Relaxed structures: P42/mnm MoO2(001) on Pbcn V2C(110)

3 cells of MoO2(001) on 2 of V2C(110), with [100] along [001]; the film is strained by +1.7% and −1.0% in the plane and +0.0% along its normal. The learned potential PET-MAD placed the film on the substrate, for up to three pairs of terminations. DFT then relaxed up to 6 Å on each side of the interface, with the rest of the substrate held and the rest of the film rigid, and the same atoms of each slab alone.

The interface (32 C, 27 Mo, 54 O and 64 V atoms), relaxed in r2SCAN+rVV10:
177
Lattice="4.997 0 0 0 14.5876 0 0 0 38.4" pbc="T T F"
C 3.866 1.884 6.72
C 3.63 5.527 6.719
C 3.866 9.178 6.72
C 3.63 12.821 6.719
V 4.492 0.021 6.841
V 3.002 3.667 6.839
V 4.492 7.314 6.841
V 3.002 10.961 6.839
C 1.235 0.598 7.503
C 1.265 4.245 7.503
C 1.235 7.892 7.503
C 1.265 11.539 7.503
V 0.46 2.433 7.672
V 2.04 6.079 7.672
V 0.46 9.726 7.672
V 2.04 13.373 7.672
V 2.886 1.327 8.378
V 4.612 4.973 8.377
V 2.886 8.62 8.378
V 4.612 12.267 8.377
V 0.358 0.169 9.346
V 2.143 3.816 9.346
V 0.358 7.463 9.346
V 2.143 11.109 9.346
C 3.733 0.919 10.203
V 4.634 2.741 10.155
C 3.764 4.566 10.203
V 2.863 6.388 10.154
C 3.733 8.213 10.203
V 4.634 10.035 10.155
C 3.764 11.86 10.203
V 2.863 13.682 10.154
V 2.118 1.576 11.14
C 1.256 3.413 11.102
V 0.382 5.222 11.138
C 1.243 7.06 11.103
V 2.118 8.87 11.14
C 1.256 10.707 11.102
V 0.382 12.516 11.138
C 1.243 14.354 11.103
V 4.618 0.532 11.973
V 2.877 4.179 11.973
V 4.618 7.826 11.973
V 2.877 11.473 11.973
V 0.379 2.932 12.859
V 2.12 6.579 12.859
V 0.379 10.226 12.859
V 2.12 13.873 12.859
C 3.748 0.041 13.744
V 2.877 1.877 13.687
C 3.748 3.687 13.744
V 4.618 5.524 13.687
C 3.748 7.334 13.744
V 2.877 9.171 13.687
C 3.748 10.981 13.744
V 4.618 12.818 13.687
C 1.27 2.533 14.605
C 1.262 6.212 14.614
C 1.245 9.849 14.645
C 1.259 13.493 14.642
V 0.389 0.706 14.675
V 2.115 4.365 14.694
V 0.375 8.014 14.672
V 2.115 11.66 14.708
V 4.657 3.304 15.445
V 2.881 6.967 15.528
V 4.593 10.601 15.509
V 2.899 14.251 15.529
V 2.167 2.045 16.367
V 0.438 5.829 16.412
V 0.392 13.044 16.431
V 2.016 9.297 16.459
C 3.833 2.845 17.137
V 2.981 4.705 17.175
C 3.787 6.492 17.326
V 4.542 8.323 17.26
C 3.623 10.11 17.262
V 2.883 11.994 17.323
C 3.772 13.785 17.326
V 4.654 1.051 17.361
V 0.561 3.562 17.865
C 1.386 5.389 18.142
V 0.288 10.846 18.073
C 1.36 1.764 18.175
C 1.256 12.719 18.208
C 1.114 8.921 18.258
V 2.219 14.556 18.269
V 2.289 7.131 18.475
V 3.045 2.679 18.915
V 4.655 5.692 19.071
V 2.726 9.747 19.077
V 4.68 13.471 19.139
V 2.042 4.801 19.918
V 4.958 8.858 19.901
V 1.83 11.929 19.889
V 0.733 1.823 20.101
Mo 3.373 0.83 20.469
O 2.958 8.349 20.455
Mo 4.396 11.485 20.556
O 0.223 0.021 20.709
O 2.324 2.817 20.727
O 1.112 10.255 20.692
O 2.973 13.067 20.786
O 0.387 5.134 20.888
Mo 3.873 6.627 20.949
O 0.331 7.876 21.712
O 2.79 5.33 21.988
O 0.152 2.502 22.102
O 3.188 10.398 22.229
Mo 1.392 3.952 22.349
Mo 1.766 9.103 22.288
O 0.171 12.343 22.286
Mo 1.53 13.773 22.324
O 2.891 0.622 22.381
O 0.385 0.221 23.548
O 2.659 2.988 23.541
O 0.357 5.073 23.538
O 2.736 7.88 23.477
O 0.554 10.049 23.516
O 2.692 12.725 23.537
Mo 4.032 1.617 23.681
Mo 4.027 6.46 23.684
Mo 4.107 11.373 23.703
Mo 1.552 4.046 24.842
O 0.2 7.53 24.813
Mo 1.591 8.924 24.79
Mo 1.567 13.787 24.813
O 2.918 0.579 24.931
O 0.193 2.668 24.89
O 2.91 5.457 24.863
O 2.971 10.287 24.902
O 0.213 12.428 24.947
O 0.443 0.221 26.205
Mo 4.071 1.63 26.206
O 2.699 3.042 26.206
O 0.443 5.083 26.205
Mo 4.071 6.492 26.206
O 2.699 7.905 26.206
O 0.443 9.946 26.205
Mo 4.071 11.355 26.206
O 2.699 12.767 26.206
O 2.984 0.586 27.606
O 0.159 2.671 27.605
O 2.984 5.448 27.606
O 0.159 7.534 27.605
O 2.984 10.311 27.606
O 0.159 12.397 27.605
Mo 1.573 4.061 27.781
Mo 1.573 8.924 27.781
Mo 1.573 13.786 27.781
O 0.48 0.274 29.014
Mo 4.072 1.628 29.006
O 2.661 2.983 29.014
O 0.48 5.136 29.014
Mo 4.072 6.491 29.006
O 2.661 7.845 29.014
O 0.48 9.999 29.014
Mo 4.072 11.353 29.006
O 2.661 12.708 29.014
O 2.979 0.538 30.297
O 0.166 2.722 30.298
Mo 1.576 4.059 30.338
O 2.979 5.4 30.297
O 0.166 7.584 30.298
Mo 1.576 8.922 30.338
O 2.979 10.263 30.297
O 0.166 12.447 30.298
Mo 1.576 13.785 30.338
Mo 4.07 1.629 31.445
Mo 4.07 6.492 31.445
Mo 4.07 11.354 31.445
O 0.402 0.347 31.69
O 2.742 2.92 31.688
O 0.402 5.21 31.69
O 2.742 7.783 31.688
O 0.402 10.072 31.69
O 2.742 12.645 31.688

The strained slab of P42/mnm MoO2(001) alone (27 Mo and 54 O atoms), relaxed in r2SCAN+rVV10:
81
Lattice="4.997 0 0 0 14.5876 0 0 0 24" pbc="T T F"
O 0.444 0.217 6.605
O 2.797 2.808 6.605
O 0.444 5.08 6.605
O 2.796 7.67 6.605
O 0.445 9.944 6.605
O 2.796 12.532 6.605
Mo 4.118 1.512 6.79
Mo 4.118 6.375 6.79
Mo 4.118 11.237 6.79
O 3.022 0.433 7.942
O 0.217 2.592 7.942
O 3.021 5.295 7.942
O 0.217 7.454 7.942
O 3.021 10.159 7.942
O 0.218 12.316 7.942
Mo 1.619 3.944 7.958
Mo 1.619 8.806 7.958
Mo 1.619 13.669 7.958
O 0.52 0.151 9.252
Mo 4.118 1.512 9.325
O 2.719 2.873 9.252
O 0.519 5.013 9.252
Mo 4.118 6.375 9.325
O 2.719 7.735 9.252
O 0.52 9.876 9.252
Mo 4.118 11.237 9.325
O 2.719 12.598 9.252
Mo 1.619 3.943 10.506
Mo 1.619 8.806 10.506
Mo 1.619 13.668 10.506
O 3.004 0.456 10.615
O 0.235 2.568 10.615
O 3.004 5.319 10.615
O 0.235 7.431 10.615
O 3.003 10.181 10.615
O 0.235 12.293 10.615
O 0.491 0.102 11.955
Mo 4.119 1.511 11.956
O 2.747 2.924 11.957
O 0.491 4.965 11.955
Mo 4.119 6.374 11.956
O 2.747 7.786 11.957
O 0.491 9.827 11.955
Mo 4.119 11.236 11.956
O 2.747 12.649 11.957
O 3.032 0.467 13.357
O 0.207 2.553 13.355
O 3.032 5.33 13.357
O 0.207 7.415 13.355
O 3.032 10.192 13.357
O 0.207 12.278 13.355
Mo 1.621 3.943 13.532
Mo 1.621 8.805 13.532
Mo 1.621 13.668 13.532
O 0.528 0.155 14.764
Mo 4.12 1.509 14.757
O 2.709 2.864 14.764
O 0.528 5.018 14.764
Mo 4.12 6.372 14.757
O 2.709 7.727 14.764
O 0.528 9.88 14.764
Mo 4.12 11.235 14.757
O 2.709 12.589 14.764
O 3.027 0.419 16.048
O 0.214 2.603 16.049
O 3.027 5.282 16.048
O 0.214 7.466 16.049
O 3.027 10.144 16.048
O 0.214 12.328 16.049
Mo 1.624 3.941 16.088
Mo 1.624 8.803 16.088
Mo 1.624 13.666 16.088
Mo 4.118 1.511 17.195
Mo 4.118 6.373 17.195
Mo 4.118 11.236 17.195
O 0.45 0.229 17.44
O 2.791 2.801 17.439
O 0.45 5.091 17.44
O 2.791 7.664 17.439
O 0.45 9.954 17.44
O 2.791 12.526 17.439

The interface (32 C, 27 Mo, 54 O and 64 V atoms), relaxed in r2SCAN+rVV10:
177
Lattice="4.997 0 0 0 14.5876 0 0 0 38.4" pbc="T T F"
V 2.119 1.084 6.589
V 0.383 4.744 6.589
V 2.119 8.378 6.589
V 0.383 12.037 6.589
C 3.785 1.781 7.137
C 3.711 5.429 7.14
C 3.785 9.075 7.137
C 3.711 12.723 7.14
V 2.959 3.584 7.42
V 4.543 7.229 7.424
V 2.959 10.878 7.42
V 4.543 14.523 7.424
V 0.412 2.427 8.129
V 2.09 6.074 8.133
V 0.412 9.72 8.129
V 2.09 13.367 8.133
C 1.257 0.61 8.233
C 1.245 4.255 8.229
C 1.257 7.903 8.233
C 1.245 11.549 8.229
V 2.92 1.356 9.079
V 4.579 5.002 9.079
V 2.92 8.65 9.079
V 4.579 12.296 9.079
V 0.382 0.175 9.966
V 2.118 3.822 9.965
V 0.382 7.469 9.966
V 2.118 11.116 9.965
C 3.748 0.918 10.85
V 4.625 2.754 10.799
C 3.748 4.566 10.85
V 2.871 6.401 10.799
C 3.748 8.212 10.85
V 4.625 10.048 10.799
C 3.748 11.86 10.85
V 2.871 13.695 10.799
C 1.249 3.424 11.728
C 1.249 7.07 11.728
C 1.249 10.717 11.728
C 1.249 14.364 11.728
V 2.12 1.587 11.784
V 0.379 5.233 11.784
V 2.12 8.88 11.784
V 0.379 12.527 11.784
V 4.618 0.532 12.612
V 2.877 4.179 12.612
V 4.618 7.826 12.612
V 2.877 11.473 12.612
V 0.379 2.932 13.498
V 2.12 6.579 13.498
V 0.379 10.226 13.498
V 2.12 13.873 13.498
V 2.877 1.877 14.326
V 4.618 5.524 14.326
V 2.877 9.171 14.326
V 4.618 12.818 14.326
C 3.748 0.041 14.383
C 3.748 3.687 14.383
C 3.748 7.334 14.383
C 3.748 10.981 14.383
C 1.233 2.564 15.232
V 0.379 0.702 15.319
V 2.124 4.385 15.332
C 1.252 6.219 15.272
V 0.38 8.024 15.329
C 1.261 9.847 15.292
C 1.223 13.467 15.274
V 2.128 11.651 15.356
V 4.62 3.333 16.132
V 2.85 14.216 16.099
V 2.898 6.965 16.162
V 4.644 10.62 16.191
V 2.087 2.113 16.954
V 0.454 5.753 17.077
V 2.241 9.405 17.076
V 0.297 12.966 17.056
V 4.498 1.023 17.722
C 3.699 2.845 17.905
V 2.925 4.695 17.887
C 3.818 6.504 17.907
V 4.701 8.345 17.915
V 2.785 11.937 17.908
C 3.653 13.729 17.877
C 3.818 10.173 18.069
V 0.458 3.487 18.599
V 1.929 14.441 18.58
C 1.071 1.613 18.721
C 1.421 9.067 18.776
C 1.356 5.315 18.949
V 2.213 7.167 18.877
V 0.398 10.788 19.018
C 1.076 12.632 18.951
V 2.737 2.176 19.497
V 4.759 6.203 19.649
V 4.339 13.676 19.802
V 3.174 9.352 19.959
O 2.834 7.469 20.723
Mo 0.962 8.556 20.686
O 4.759 10.213 20.777
Mo 1.651 13.772 20.816
Mo 1.308 3.976 20.901
O 3.277 12.512 20.851
O 4.912 0.306 21.08
O 4.66 5.177 21.12
O 2.88 2.749 21.177
O 2.469 9.849 22.07
O 0.398 2.891 22.289
O 2.278 5.179 22.297
O 2.436 0.222 22.385
O 0.284 7.748 22.407
Mo 3.946 11.326 22.394
O 0.468 12.52 22.365
Mo 3.906 1.526 22.466
Mo 3.811 6.376 22.485
O 4.987 10.171 23.626
O 2.848 12.389 23.612
O 0.001 0.424 23.694
O 2.813 2.681 23.69
O 4.92 5.287 23.682
O 2.763 7.534 23.681
Mo 1.385 3.989 23.802
Mo 1.382 8.849 23.776
Mo 1.391 13.695 23.798
Mo 3.891 1.552 24.936
Mo 3.876 6.426 24.949
Mo 3.895 11.27 24.901
O 2.507 0.19 25.026
O 0.292 2.906 25.022
O 2.474 5.075 25.024
O 0.281 7.788 25.007
O 2.502 9.928 24.993
O 0.29 12.619 25.026
O 0.02 0.537 26.321
O 2.761 2.578 26.32
Mo 1.392 3.987 26.321
O 0.02 5.399 26.321
O 2.761 7.44 26.32
Mo 1.392 8.849 26.321
O 0.02 10.262 26.321
O 2.761 12.303 26.32
Mo 1.392 13.712 26.321
O 2.477 0.166 27.72
O 0.305 2.943 27.721
O 2.477 5.029 27.72
O 0.305 7.805 27.721
O 2.477 9.891 27.72
O 0.305 12.668 27.721
Mo 3.891 1.556 27.896
Mo 3.891 6.418 27.896
Mo 3.891 11.281 27.896
O 4.979 0.478 29.129
O 2.798 2.631 29.129
Mo 1.393 3.985 29.121
O 4.979 5.34 29.129
O 2.798 7.493 29.129
Mo 1.393 8.848 29.121
O 4.979 10.203 29.129
O 2.798 12.356 29.129
Mo 1.393 13.71 29.121
O 2.484 0.216 30.413
O 0.3 2.895 30.412
O 2.484 5.079 30.413
O 0.3 7.757 30.412
O 2.484 9.941 30.413
O 0.3 12.62 30.412
Mo 3.894 1.554 30.453
Mo 3.894 6.417 30.453
Mo 3.894 11.279 30.453
Mo 1.391 3.986 31.559
Mo 1.391 8.849 31.559
Mo 1.391 13.711 31.559
O 0.064 0.415 31.803
O 2.72 2.704 31.805
O 0.064 5.277 31.803
O 2.72 7.567 31.805
O 0.064 10.14 31.803
O 2.72 12.429 31.805
